Relaxed point defects in Mg3B2N4 (P42/nnm)

Each is one defect in a periodic cell, named by the atoms that it adds and removes. Nearby atoms may have rearranged, and its site needn't be the most stable one. Unless it was free, the lattice is the bulk crystal's, which may come from another functional.

Li in place of one Mg atom (B16LiMg23N32, charge -1), loosely relaxed in r2SCAN:
72
Lattice="-10.8917 0 0 0 -10.8917 0 -5.4458 -5.4458 8.9677" pbc="T T T"
Mg -2.726 -8.152 -0.001
N -9.434 -9.42 0.885
N -3.971 -9.418 0.915
N -6.927 -6.907 0.922
N -1.465 -6.906 0.918
N -9.428 -3.962 0.916
N -3.972 -3.956 0.921
N -6.922 -1.456 0.921
N -1.463 -1.454 0.888
B -6.813 -12.251 2.25
B -12.242 -12.242 2.227
B -9.541 -9.54 2.224
B -4.075 -9.53 2.243
B -12.249 -6.811 2.247
B -6.814 -6.805 2.246
B -9.533 -4.078 2.243
B -4.08 -4.077 2.244
N -12.137 -12.148 3.542
N -9.639 -9.652 3.538
N -6.703 -12.159 3.576
N -4.18 -9.641 3.568
N -12.145 -6.714 3.573
N -6.696 -6.696 3.571
N -9.635 -4.194 3.568
N -4.193 -4.204 3.568
Mg -5.438 -13.61 4.49
Mg -10.889 -13.517 4.486
Mg -13.504 -10.894 4.485
Li -10.887 -10.899 4.476
Mg -8.269 -10.899 4.484
Mg -5.443 -10.898 4.482
Mg -10.887 -8.281 4.489
Mg -5.45 -8.187 4.482
Mg -13.605 -5.458 4.495
Mg -10.892 -5.457 4.487
Mg -8.178 -5.452 4.491
Mg -5.443 -5.452 4.489
N -9.642 -12.151 5.422
N -4.176 -12.152 5.396
N -12.133 -9.657 5.429
N -6.703 -9.645 5.398
N -9.632 -6.713 5.395
N -4.196 -6.71 5.393
N -12.146 -4.192 5.386
N -6.697 -4.198 5.39
B -14.966 -12.249 6.722
B -9.544 -12.245 6.737
B -12.242 -9.546 6.742
B -6.812 -9.536 6.722
B -9.533 -6.812 6.721
B -4.08 -6.817 6.718
B -12.25 -4.078 6.711
B -6.817 -4.077 6.713
N -12.355 -14.856 8.038
N -6.932 -14.852 8.036
N -6.919 -9.424 8.05
N -14.861 -6.919 8.043
N -14.865 -12.349 8.052
N -9.437 -12.348 8.078
N -12.358 -9.429 8.08
N -9.431 -6.911 8.05
Mg -10.905 -8.167 8.95
Mg -13.621 -16.327 8.962
Mg -8.162 -16.335 8.966
Mg -13.612 -13.614 8.962
Mg -10.899 -13.602 8.967
Mg -5.452 -13.617 8.965
Mg -13.61 -10.881 8.958
Mg -8.181 -10.888 8.956
Mg -13.606 -8.162 8.963
Mg -8.163 -8.159 8.956
Mg -5.452 -8.153 8.961

Li in place of one Mg atom (B16LiMg23N32, charge +1), loosely relaxed in r2SCAN:
72
Lattice="-10.8917 0 0 0 -10.8917 0 -5.4458 -5.4458 8.9677" pbc="T T T"
Mg -2.767 -8.115 0.039
Mg -8.115 -2.766 0.043
Mg -5.489 -8.247 0.066
Mg -8.241 -5.498 0.065
Mg -2.638 -5.403 0.079
Mg -5.398 -2.64 0.08
N -9.473 -9.477 0.743
N -1.41 -1.414 0.761
N -6.97 -6.977 0.914
N -3.909 -3.914 0.918
N -3.973 -9.409 0.968
N -1.477 -6.917 0.983
N -9.402 -3.983 0.969
N -6.91 -1.481 0.985
B -9.519 -9.519 2.073
B -1.366 -1.367 2.09
B -6.832 -6.836 2.238
B -4.054 -4.055 2.24
B -6.88 -12.223 2.315
B -4.018 -9.559 2.296
B -12.226 -6.885 2.314
B -9.558 -4.027 2.297
N -12.197 -12.196 3.419
N -9.584 -9.58 3.399
N -6.83 -12.073 3.647
N -4.08 -9.712 3.627
N -12.083 -6.834 3.647
N -6.697 -6.697 3.558
N -4.197 -4.194 3.559
N -9.718 -4.088 3.626
Li -10.891 -10.888 3.872
Mg -2.708 -11.166 4.427
Mg -11.172 -2.714 4.424
Mg -5.457 -10.885 4.524
Mg -8.22 -10.615 4.457
Mg -10.627 -8.224 4.46
Mg -5.405 -8.168 4.46
Mg -10.898 -5.458 4.525
Mg -2.737 -5.501 4.464
Mg -8.169 -5.406 4.461
Mg -5.452 -5.44 4.485
Mg -5.506 -2.735 4.462
N -4.224 -12.215 5.383
N -6.686 -9.562 5.396
N -9.572 -6.686 5.392
N -4.193 -6.711 5.375
N -12.223 -4.221 5.388
N -6.725 -4.183 5.376
N -10.293 -11.392 5.697
N -11.4 -10.289 5.695
B -6.865 -14.928 6.695
B -4.123 -12.272 6.714
B -6.777 -9.508 6.727
B -14.932 -6.859 6.692
B -9.512 -6.778 6.723
B -12.275 -4.123 6.719
B -9.893 -11.846 6.933
B -11.845 -9.893 6.934
N -12.334 -14.915 8.046
N -7.003 -14.784 8.012
N -14.912 -12.336 8.041
N -14.781 -7.004 8.008
N -9.48 -12.295 8.09
N -12.293 -9.481 8.091
N -6.872 -9.448 8.055
N -9.446 -6.874 8.051
Mg -8.17 -16.297 8.932
Mg -13.642 -13.644 8.874
Mg -5.491 -13.612 8.931
Mg -16.288 -8.173 8.933
Mg -8.131 -8.132 8.884
Mg -13.608 -5.496 8.934

Li in place of one Mg atom (B16LiMg23N32, charge +3, atomic moments summing to 2.8 μB), loosely relaxed in r2SCAN:
72
Lattice="-10.8917 0 0 0 -10.8917 0 -5.4458 -5.4458 8.9677" pbc="T T T"
Mg -8.24 -8.154 0.014
Mg -2.66 -8.168 0.016
Li -0.012 -8.186 0.02
Mg -8.056 -5.413 0.025
Mg -5.445 -2.726 0.003
Mg -2.849 -0.028 0.031
N -3.972 -9.375 0.913
N -6.933 -6.94 0.92
N -9.409 -3.975 0.927
N -3.98 -3.971 0.89
N -6.911 -1.469 0.891
N -1.489 -1.456 0.932
N -9.365 -9.502 0.965
N -1.531 -6.822 0.966
B -4.073 -9.463 2.238
B -6.826 -6.874 2.246
B -9.528 -4.131 2.246
B -4.078 -4.054 2.214
B -6.807 -1.401 2.216
B -12.249 -12.204 2.252
B -9.512 -9.604 2.279
B -12.265 -6.734 2.28
N -6.692 -12.216 3.546
N -4.189 -4.144 3.543
N -12.121 -12.065 3.576
N -9.635 -9.7 3.607
N -4.172 -9.558 3.564
N -6.713 -6.789 3.572
N -12.132 -6.651 3.607
N -9.653 -4.288 3.569
Mg -5.44 -10.88 4.321
Mg -5.448 -5.463 4.321
Mg -10.889 -2.731 4.435
Mg -8.148 -11.038 4.509
Mg -13.592 -10.741 4.453
Mg -10.889 -8.176 4.506
Mg -5.446 -8.181 4.539
Mg -8.188 -5.603 4.457
Mg -2.74 -5.316 4.508
Mg -5.441 -2.736 4.451
Mg -10.88 -10.91 4.657
Mg -10.896 -5.433 4.652
N -9.615 -12.243 5.399
N -4.189 -12.107 5.355
N -6.679 -9.734 5.395
N -12.144 -9.581 5.414
N -9.64 -6.762 5.412
N -4.211 -6.622 5.384
N -6.694 -4.252 5.369
N -12.166 -4.111 5.397
B -12.287 -14.903 6.722
B -9.502 -12.332 6.725
B -4.059 -12.169 6.683
B -6.794 -9.585 6.719
B -12.248 -9.489 6.743
B -9.541 -6.848 6.742
B -4.103 -6.751 6.713
B -6.839 -4.173 6.694
N -7.011 -14.979 8.008
N -12.405 -14.814 8.046
N -14.786 -12.242 7.998
N -6.908 -9.434 8.04
N -14.887 -6.883 8.035
N -9.395 -12.407 8.051
N -12.342 -9.403 8.067
N -9.453 -6.926 8.067
Mg -8.239 -10.88 8.939
Mg -13.627 -8.152 8.934
Mg -8.168 -8.169 8.942
Mg -13.547 -5.454 8.944
Mg -10.903 -13.608 8.959
Mg -5.446 -8.161 8.966

Li in place of one Mg atom (B16LiMg23N32, atomic moments summing to 0.7 μB), relaxed in r2SCAN:
72
Lattice="-10.8917 0 0 0 -10.8917 0 -5.4458 -5.4458 8.9677" pbc="T T T"
Mg -5.448 -8.179 -0.001
Mg -2.73 -2.724 0.001
Mg -2.751 -0.013 0.004
N -3.964 -9.406 0.92
N -6.924 -6.945 0.922
N -9.411 -3.971 0.92
N -3.999 -3.968 0.909
N -6.896 -1.48 0.908
N -1.474 -1.485 0.923
N -9.333 -9.51 0.955
N -1.572 -6.824 0.962
B -12.249 -12.251 2.245
B -4.072 -9.508 2.245
B -6.817 -6.837 2.246
B -9.53 -4.093 2.242
B -4.094 -4.078 2.234
B -6.801 -1.368 2.233
B -9.489 -9.568 2.269
B -1.41 -6.767 2.274
N -12.134 -12.129 3.57
N -6.701 -12.149 3.559
N -9.632 -9.635 3.602
N -4.182 -9.617 3.571
N -12.153 -6.698 3.605
N -6.707 -6.723 3.572
N -9.647 -4.213 3.568
N -4.192 -4.187 3.561
Mg -13.609 -10.874 4.477
Mg -10.889 -10.894 4.521
Mg -8.159 -10.918 4.492
Mg -5.443 -10.887 4.453
Mg -10.897 -8.171 4.495
Mg -5.444 -8.171 4.494
Mg -8.176 -5.47 4.476
Mg -10.898 -5.442 4.523
Mg -5.453 -5.446 4.451
Mg -2.731 -5.413 4.496
Mg -10.892 -2.726 4.471
Mg -5.446 -2.721 4.478
N -9.63 -12.169 5.391
N -4.189 -12.144 5.36
N -6.694 -9.652 5.397
N -12.15 -9.634 5.406
N -9.638 -6.707 5.404
N -4.199 -6.68 5.394
N -12.153 -4.167 5.394
N -6.708 -4.19 5.365
B -12.261 -14.953 6.721
B -9.526 -12.281 6.717
B -14.937 -12.213 6.693
B -12.249 -9.526 6.734
B -6.812 -9.537 6.723
B -9.536 -6.813 6.731
B -4.084 -6.802 6.72
B -6.846 -4.122 6.697
N -6.997 -14.955 8.012
N -12.367 -14.853 8.045
N -9.424 -12.386 8.042
N -14.782 -12.271 8.005
N -6.932 -9.419 8.046
N -14.86 -6.928 8.042
N -12.343 -9.417 8.059
N -9.438 -6.922 8.056
Mg -13.678 -13.615 8.948
Mg -8.11 -13.614 8.96
Li -5.448 -13.602 8.955
Mg -13.578 -10.889 8.965
Mg -8.223 -10.885 8.96
Mg -13.608 -8.17 8.966
Mg -10.893 -8.168 8.965
Mg -5.446 -8.176 8.965
Mg -13.571 -5.46 8.96

Li in place of one Mg atom (B16LiMg23N32, charge +2, atomic moments summing to 2.1 μB), loosely relaxed in r2SCAN:
72
Lattice="-10.8917 0 0 0 -10.8917 0 -5.4458 -5.4458 8.9677" pbc="T T T"
Mg -2.665 -8.173 0.001
Mg -8.092 -5.417 0.018
Mg -5.443 -2.72 0.001
Mg -2.808 -0.016 0.012
N -3.973 -9.392 0.914
N -6.947 -6.952 0.923
N -9.417 -3.976 0.925
N -3.988 -3.962 0.907
N -6.902 -1.469 0.893
N -1.485 -1.47 0.927
N -9.343 -9.5 0.969
N -1.554 -6.823 0.961
B -12.245 -12.221 2.245
B -4.072 -9.482 2.24
B -6.829 -6.865 2.248
B -9.528 -4.117 2.246
B -4.09 -4.06 2.231
B -6.806 -1.386 2.218
B -9.507 -9.591 2.282
B -1.402 -6.749 2.275
N -6.704 -12.191 3.547
N -12.114 -12.084 3.569
N -9.65 -9.682 3.608
N -4.17 -9.582 3.567
N -6.709 -6.768 3.572
N -12.16 -6.674 3.604
N -9.644 -4.26 3.571
N -4.202 -4.163 3.558
Mg -5.44 -10.888 4.358
Mg -5.451 -5.463 4.391
Mg -10.87 -2.724 4.448
Mg -8.149 -11.003 4.506
Mg -13.595 -10.791 4.458
Mg -10.918 -8.168 4.51
Mg -5.431 -8.172 4.52
Mg -8.183 -5.551 4.467
Mg -2.738 -5.349 4.504
Mg -5.459 -2.73 4.458
Mg -10.886 -10.912 4.635
Mg -10.897 -5.445 4.585
N -4.185 -12.122 5.35
N -9.609 -12.215 5.407
N -6.679 -9.705 5.39
N -12.151 -9.604 5.417
N -9.643 -6.75 5.403
N -4.195 -6.645 5.399
N -6.708 -4.229 5.366
N -12.15 -4.129 5.382
B -12.267 -14.92 6.708
B -9.507 -12.31 6.735
B -14.942 -12.183 6.68
B -6.797 -9.569 6.715
B -12.249 -9.504 6.746
B -9.538 -6.839 6.732
B -4.086 -6.77 6.727
B -6.844 -4.15 6.695
N -7 -14.966 8.009
N -12.385 -14.827 8.032
N -14.786 -12.244 7.995
N -6.914 -9.431 8.037
N -14.869 -6.898 8.05
N -9.412 -12.391 8.061
N -12.338 -9.411 8.07
N -9.44 -6.925 8.057
Mg -13.685 -13.608 8.941
Mg -8.169 -8.172 8.949
Mg -13.538 -5.452 8.943
Mg -10.902 -13.617 8.967
Li -5.465 -13.599 8.966
Mg -8.239 -10.873 8.955
Mg -13.616 -8.164 8.957
Mg -5.443 -8.171 8.965
